Relaxed crystal structures

CsTl3Sn (Cmcm), relaxed in r2SCAN+rVV10:
{"group": "Cmcm", "cell": {"a": 7.719, "b": 12.145, "c": 7.47}, "sites": [["Cs", "4c", 0, 0.2398, 0.25], ["Tl", "4c", 0, 0.8768, 0.25], ["Tl", "8e", 0.2637, 0, 0], ["Sn", "4c", 0, 0.6325, 0.25]]}

RbZnSn3 (Cmcm), relaxed in r2SCAN+rVV10:
{"group": "Cmcm", "cell": {"a": 7.09, "b": 11.456, "c": 7.034}, "sites": [["Rb", "4c", 0, 0.242, 0.25], ["Zn", "4c", 0, 0.6262, 0.25], ["Sn", "4c", 0, 0.8615, 0.25], ["Sn", "8e", 0.2676, 0, 0]]}

CsHgBi3 (Cmcm), relaxed in r2SCAN+rVV10:
{"group": "Cmcm", "cell": {"a": 8.128, "b": 12.12, "c": 7.429}, "sites": [["Cs", "4c", 0, 0.2353, 0.25], ["Hg", "4c", 0, 0.6551, 0.25], ["Bi", "4c", 0, 0.8982, 0.25], ["Bi", "8e", 0.2917, 0, 0]]}

CsIn3Pb (Cmcm), relaxed in r2SCAN+rVV10:
{"group": "Cmcm", "cell": {"a": 7.343, "b": 12.391, "c": 7.318}, "sites": [["Cs", "4c", 0, 0.2477, 0.25], ["In", "4c", 0, 0.6265, 0.25], ["In", "8e", 0.256, 0, 0], ["Pb", "4c", 0, 0.8685, 0.25]]}

RbIn2Sn2 (I4/mmm), relaxed in r2SCAN+rVV10:
{"group": "I4/mmm", "cell": {"a": 5.285, "c": 11.41}, "sites": [["Rb", "2a", 0, 0, 0], ["In", "4d", 0, 0.5, 0.25], ["Sn", "4e", 0, 0, 0.3736]]}

CsIn3Pb (Cmcm), relaxed in r2SCAN:
{"group": "Cmcm", "cell": {"a": 7.433, "b": 12.433, "c": 7.397}, "sites": [["Cs", "4c", 0, 0.2485, 0.25], ["In", "4c", 0, 0.625, 0.25], ["In", "8e", 0.2552, 0, 0], ["Pb", "4c", 0, 0.8685, 0.25]]}
